Relaxed crystal structures

Sc2GeO5 (P21/c), relaxed in r2SCAN:
{"group": "P2_1/c", "cell": {"a": 8.817, "b": 6.582, "c": 6.377, "beta": 97.24}, "sites": [["Sc", "4e", 0.031, 0.1257, 0.2186], ["Sc", "4e", 0.3458, 0.1439, -0.036], ["Ge", "4e", 0.3017, 0.6065, -0.0252], ["O", "4e", 0.1045, 0.114, 0.8984], ["O", "4e", 0.1043, 0.6537, 0.9774], ["O", "4e", 0.2746, 0.07, 0.2613], ["O", "4e", 0.3705, 0.0824, 0.6516], ["O", "4e", 0.4077, 0.827, -0.0189]]}

Er2GeO5 (P21/c), relaxed in r2SCAN:
{"group": "P2_1/c", "cell": {"a": 9.229, "b": 6.834, "c": 6.696, "beta": 98.58}, "sites": [["Er", "4e", 0.0321, 0.1188, 0.228], ["Er", "4e", 0.3483, 0.1432, -0.0196], ["Ge", "4e", 0.2994, 0.6028, -0.0165], ["O", "4e", 0.105, 0.1201, 0.9149], ["O", "4e", 0.1076, 0.6471, 0.9695], ["O", "4e", 0.2814, 0.068, 0.2788], ["O", "4e", 0.3618, 0.0732, 0.6633], ["O", "4e", 0.4028, 0.8137, -0.0121]]}

La2SnO5 (P21/c), relaxed in r2SCAN:
{"group": "P2_1/c", "cell": {"a": 10.098, "b": 7.543, "c": 6.778, "beta": 106.03}, "sites": [["La", "4e", 0.027, 0.127, 0.2424], ["La", "4e", 0.3604, 0.1258, 0.0553], ["Sn", "4e", 0.3092, 0.6049, 0.0632], ["O", "4e", 0.1132, 0.1085, 0.9358], ["O", "4e", 0.1064, 0.6345, 0.9981], ["O", "4e", 0.2805, 0.099, 0.3534], ["O", "4e", 0.4347, 0.0733, 0.7407], ["O", "4e", 0.3533, 0.7994, -0.1078]]}
